Relaxed structures: C2/m Gd3BiO3(100) on Pm-3m BaSnO3(110)

1 cell of Gd3BiO3(100) on 2 of BaSnO3(110), with [010] along [001]; the film is strained by +4.8% and −1.1% in the plane and −2.5% along its normal. The learned potential PET-MAD placed the film on the substrate, for up to three pairs of terminations. DFT then relaxed up to 6 Å on each side of the interface, with the rest of the substrate held and the rest of the film rigid, and the same atoms of each slab alone.

The interface (14 Ba, 8 Bi, 24 Gd, 66 O and 14 Sn atoms), relaxed in r2SCAN+rVV10:
126
Lattice="4.1233 0 0 0 11.6624 0 0 0 56" pbc="T T F"
O 2.063 4.471 7.013
O 2.063 10.302 7.013
Ba 0.001 5.684 8.022
Ba 0.001 11.515 8.022
O 0.001 2.621 8.166
O 0.001 8.452 8.166
Sn 2.063 2.974 8.263
Sn 2.063 8.805 8.263
O 2.062 1.304 9.461
O 2.062 7.136 9.461
O 2.058 4.23 9.834
O 2.058 10.061 9.834
O 4.123 0.017 11.093
Ba 4.121 2.889 11.143
Sn 2.061 5.826 11.097
O 4.123 5.848 11.093
Ba 4.121 8.72 11.143
Sn 2.061 11.657 11.097
O 2.062 1.458 12.566
O 2.062 4.373 12.566
O 2.062 7.289 12.566
O 2.062 10.205 12.566
Ba 0 0 14.024
O 0 2.916 14.024
Sn 2.062 2.916 14.024
Ba 0 5.831 14.024
O 0 8.747 14.024
Sn 2.062 8.747 14.024
O 2.062 1.458 15.481
O 2.062 4.373 15.481
O 2.062 7.289 15.481
O 2.062 10.205 15.481
O 0 0 16.939
Sn 2.062 0 16.939
Ba 0 2.916 16.939
O 0 5.831 16.939
Sn 2.062 5.831 16.939
Ba 0 8.747 16.939
O 2.062 1.458 18.397
O 2.062 4.373 18.397
O 2.062 7.289 18.397
O 2.062 10.205 18.397
Ba 0 0 19.855
O 0 2.916 19.855
Sn 2.062 2.916 19.855
Ba 0 5.831 19.855
O 0 8.747 19.855
Sn 2.062 8.747 19.855
O 2.062 1.458 21.312
O 2.062 4.373 21.312
O 2.062 7.289 21.312
O 2.062 10.205 21.312
Ba 4.123 2.899 22.751
Sn 2.062 5.83 22.761
O 0 5.899 22.78
Ba 0 8.738 22.765
O 0 11.615 22.796
Sn 2.062 11.642 22.779
O 2.06 4.3 24.088
O 2.062 10.098 24.237
O 2.061 1.33 24.338
O 2.063 7.271 24.358
O 4.12 2.877 25.45
Ba 0 5.76 25.555
Ba 0.001 11.656 25.61
Sn 2.059 2.977 25.72
Sn 2.063 8.753 25.82
O 0.002 8.612 26.079
O 2.063 4.696 26.766
O 2.065 10.385 27.056
O 2.065 7.584 27.635
Gd 0.004 8.353 28.53
Bi 0.016 2.355 28.626
Gd 2.065 5.418 28.782
Gd 2.067 11.458 28.94
O 0.004 6.184 29.313
O 0.006 10.488 29.304
O 2.067 4.692 30.916
O 2.068 0.197 31.333
Gd 2.066 2.521 31.41
Bi 2.067 8.247 31.53
Gd 0.005 5.508 31.596
Gd 0.006 10.791 31.564
O 0.005 2.947 32.295
O 0.006 10.795 33.793
Bi 2.066 5.471 34.401
Gd 0.005 8.443 34.391
Gd 0.006 2.906 34.515
O 2.065 1.892 34.819
Gd 2.066 11.23 34.787
O 2.068 9.104 35.198
O 0.005 7.757 36.542
O 0.006 3.309 36.908
Gd 0.005 5.632 36.945
Gd 2.066 2.293 37.217
Gd 2.065 8.418 37.348
Bi 0.009 11.387 37.329
O 2.067 6.062 37.941
O 2.068 2.255 39.441
Bi 0.004 8.593 40.048
Gd 2.066 11.566 40.038
Gd 2.067 6.029 40.163
Gd 0.004 2.69 40.435
O 0.004 5.014 40.467
O 0.006 0.564 40.846
O 2.067 10.879 42.189
O 2.068 6.432 42.556
Gd 2.067 8.754 42.593
Gd 0.004 5.415 42.865
Bi 2.07 2.847 42.977
Gd 0.003 11.541 42.995
O 0.005 9.184 43.589
O 0.006 5.375 45.09
Gd 0.004 2.932 45.626
Bi 2.067 0.043 45.674
Gd 0.004 9.23 45.8
Gd 2.065 5.781 46.056
O 2.065 8.133 46.24
O 2.068 3.632 46.395
O 0.004 2.339 47.821
O 0.005 9.509 48.148
Gd 0.005 0.181 48.304
Gd 2.065 8.433 48.423
Gd 2.065 2.929 48.461
Bi 0.01 5.89 48.852
O 2.067 0.766 49.056

The strained slab of C2/m Gd3BiO3(100) alone (8 Bi, 24 Gd and 24 O atoms), relaxed in r2SCAN+rVV10:
56
Lattice="4.1233 0 0 0 11.6624 0 0 0 34.56" pbc="T T F"
O 2.069 7.546 6.791
Bi 0.007 2.494 7.203
Gd 2.069 5.34 7.422
Gd 2.069 0.027 7.495
Gd 0.008 8.181 7.555
O 0.007 10.555 7.752
O 0.007 6.011 8.088
O 2.069 4.745 9.531
O 2.069 0.232 9.713
Gd 2.069 2.577 9.917
Gd 0.008 10.813 10.109
Bi 2.069 8.315 10.244
Gd 0.007 5.454 10.288
O 0.007 3.013 10.882
O 0.009 10.848 12.384
Bi 2.068 5.524 12.992
Gd 0.007 8.496 12.982
Gd 0.008 2.959 13.107
O 2.068 1.945 13.411
Gd 2.069 11.284 13.379
O 2.07 9.157 13.789
O 0.008 7.81 15.133
O 0.009 3.362 15.499
Gd 0.008 5.685 15.536
Gd 2.068 2.346 15.808
Gd 2.067 8.471 15.939
Bi 0.011 11.44 15.92
O 2.07 6.115 16.532
O 2.07 2.308 18.032
Bi 0.006 8.646 18.64
Gd 2.069 11.619 18.63
Gd 2.07 6.082 18.755
Gd 0.007 2.744 19.027
O 0.006 5.068 19.059
O 0.009 0.617 19.437
O 2.069 10.933 20.781
O 2.07 6.485 21.147
Gd 2.07 8.807 21.184
Gd 0.007 5.468 21.456
Bi 2.073 2.9 21.568
Gd 0.006 11.594 21.587
O 0.008 9.238 22.18
O 0.008 5.428 23.682
Gd 0.007 2.985 24.218
Bi 2.07 0.096 24.265
Gd 0.007 9.283 24.391
Gd 2.067 5.834 24.648
O 2.067 8.186 24.832
O 2.07 3.686 24.986
O 0.006 2.393 26.413
O 0.008 9.562 26.739
Gd 0.008 0.235 26.896
Gd 2.068 8.486 27.014
Gd 2.067 2.982 27.052
Bi 0.013 5.943 27.443
O 2.07 0.819 27.647
